Relaxed point defects in Hf2Zr2O (P4/mmm)

Each is one defect in a periodic cell, named by the atoms that it adds and removes. Nearby atoms may have rearranged, and its site needn't be the most stable one. Unless it was free, the lattice is the bulk crystal's, which may come from another functional.

One interstitial N atom (Hf32NO16Zr32), relaxed in LDA with the lattice free:
81
Lattice="8.9379 0 8.7469 0 8.9183 8.7469 17.8758 -17.8367 17.4938" pbc="T T T"
Hf 4.471 -4.44 4.375
Hf 4.471 -0.006 4.375
Zr 6.689 -0.007 6.549
O 4.461 0.006 6.562
Zr 4.457 2.236 6.557
Hf 8.94 -8.897 8.749
Hf 8.94 -4.468 8.749
Hf 6.706 -2.22 8.749
Hf 6.697 2.236 8.749
Hf 4.457 4.451 8.749
Zr 11.17 -8.914 10.936
Zr 11.17 -4.45 10.936
O 8.94 -4.45 10.936
Zr 8.94 -2.219 10.901
Zr 6.689 -0.007 10.949
O 8.94 0.013 10.93
O 4.461 4.466 10.935
Zr 6.689 4.479 10.949
Zr 2.253 8.911 10.949
Zr 8.94 2.236 10.957
Hf 13.409 -13.358 13.122
Hf 13.409 -8.925 13.122
Hf 11.187 -6.682 13.118
Hf 8.94 -4.442 13.122
Hf 11.173 -2.223 13.122
Hf 8.94 -0.005 13.123
Hf 6.693 2.236 13.127
Zr 15.627 -13.358 15.296
O 13.418 -8.912 15.309
Zr 13.423 -6.682 15.304
O 13.418 -4.452 15.309
Zr 11.191 -4.439 15.296
Zr 13.409 -2.223 15.322
O 8.94 0.003 15.309
Zr 11.17 0.004 15.308
Zr 8.94 2.236 15.286
Zr 6.71 4.468 15.308
O 8.94 4.469 15.309
Zr 8.94 6.7 15.344
Hf 17.878 -17.77 17.496
N 17.878 -15.601 17.496
Hf 17.878 -13.432 17.496
Hf 15.644 -11.145 17.496
Hf 13.422 -8.897 17.496
Hf 15.641 -6.682 17.496
Hf 13.422 -4.467 17.496
Hf 11.174 -2.227 17.496
Hf 13.395 0.021 17.496
Hf 11.176 2.236 17.496
Zr 17.878 -11.146 19.648
O 17.878 -13.377 19.677
Zr 15.647 -8.914 19.683
O 17.878 -8.915 19.683
Zr 13.423 -6.682 19.688
Zr 17.878 -6.682 19.706
O 13.418 -4.452 19.682
Zr 15.647 -4.45 19.683
Zr 13.409 -2.223 19.67
O 13.399 0.006 19.682
Zr 13.395 2.236 19.688
Hf 20.125 -15.601 21.873
Hf 17.878 -13.36 21.87
Hf 20.111 -11.141 21.869
Hf 17.878 -8.923 21.869
Hf 15.63 -6.682 21.865
Hf 15.644 -2.223 21.869
Zr 20.129 -8.925 24.043
Zr 17.878 -6.682 24.035
Zr 20.108 -13.369 24.055
O 22.337 -13.371 24.056
Zr 22.347 -11.141 24.069
O 17.878 -8.906 24.062
O 17.878 -4.459 24.062
Zr 17.878 -2.227 24.091
Zr 15.647 0.004 24.055
Hf 20.112 -11.138 26.243
Hf 20.121 -6.682 26.243
Zr 22.347 -11.141 28.416
O 22.356 -8.912 28.429
Zr 20.129 -4.439 28.443
Hf 24.582 -11.141 30.616
